Relaxed surfaces of AgAlZn2Te4 (I-42m)

Miller indices refer to the conventional cell with roughly a = 6.2 Å, c = 12.2 Å. A slab's termination, or an adsorbate's site, needn't be the most stable one. Unless it was free, the lattice is the bulk crystal's, which may come from another functional.

A (101) slab (6 Ag, 6 Al, 24 Te and 12 Zn atoms), relaxed in r2SCAN with the first 22 atoms held:
48
Lattice="7.5254 0 0 -2.3603 11.349 0 0 0 31.0544" pbc="T T F"
Te 1.266 4.494 12.02
Te 3.848 10.168 12.02
Ag 4.943 1.175 12.751
Ag 0 6.85 12.751
Te 2.335 0.582 13.483
Te 4.918 6.257 13.483
Zn 1.18 2.888 14.139
Zn 3.763 8.562 14.139
Te 6.208 2.379 14.905
Te 1.266 8.054 14.905
Al 4.943 4.6 15.527
Al 0 10.275 15.527
Te 2.437 4.096 16.15
Te 5.019 9.77 16.15
Zn 6.123 0.638 16.915
Zn 1.18 6.313 16.915
Te 6.208 5.669 17.571
Te 1.266 11.344 17.571
Ag 2.36 2.351 18.303
Ag 4.943 8.025 18.303
Te -0.248 1.758 19.035
Te 2.335 7.432 19.035
Te 2.325 10.507 7.763
Te 0.101 5.125 7.85
Ag 7.124 0.025 8.058
Zn 4.03 1.236 9.119
Te 3.764 6.77 9.194
Zn -1.16 6.882 9.184
Te 1.406 1.302 9.436
Al 0.084 3.591 9.858
Al 2.647 9.019 9.947
Te 5.127 2.982 10.633
Te 0.104 8.648 10.637
Zn 3.706 5.21 11.319
Zn -1.202 10.822 11.394
Zn 6.248 4.083 19.731
Zn 1.182 9.718 19.671
Te 3.659 3.657 20.37
Te -1.345 9.313 20.452
Al 2.311 5.811 21.122
Al 7.308 0.237 21.185
Te 2.358 11.123 21.629
Zn 2.939 1.744 21.928
Te -0.116 5.134 21.859
Zn 5.806 7.17 21.851
Ag 2.721 8.912 22.963
Te 3.702 6.52 23.249
Te 0.869 1.254 23.253
